Relaxed crystal structures

Sr2MnGaO5 (Ima2), relaxed in r2SCAN+U:
{"group": "Ima2", "cell": {"a": 16.332, "b": 5.497, "c": 5.354}, "sites": [["Sr", "8c", 0.1122, 0.0135, 0.5], ["Mn", "4a", 0, 0, 0.0027], ["Ga", "4b", 0.25, 0.9305, 0.9601], ["O", "8c", 0.9951, 0.2516, 0.2517], ["O", "8c", 0.1457, 0.0422, 0.0196], ["O", "4b", 0.25, 0.8778, 0.6118]]}

BaLaMnMoO6 (R3), relaxed in r2SCAN+U:
{"group": "R3", "cell": {"a": 5.772, "c": 14.002}, "sites": [["Ba", "3a", 0, 0, 0.25], ["La", "3a", 0, 0, 0.7586], ["Mn", "3a", 0, 0, 0.0003], ["Mo", "3a", 0, 0, 0.4976], ["O", "9b", 0.5361, 0.9939, 0.2374], ["O", "9b", 0.4248, 0.0157, 0.7483]]}

La2MnVO6 (P21/c), relaxed in r2SCAN+U:
{"group": "P2_1/c", "cell": {"a": 5.609, "b": 5.73, "c": 9.6, "beta": 125.72}, "sites": [["La", "4e", 0.2627, 0.0437, 0.7496], ["Mn", "2a", 0, 0, 0], ["V", "2d", 0.5, 0, 0.5], ["O", "4e", 0.1828, 0.0215, 0.2675], ["O", "4e", 0.2633, 0.6992, 0.0444], ["O", "4e", 0.351, 0.2186, 0.0487]]}
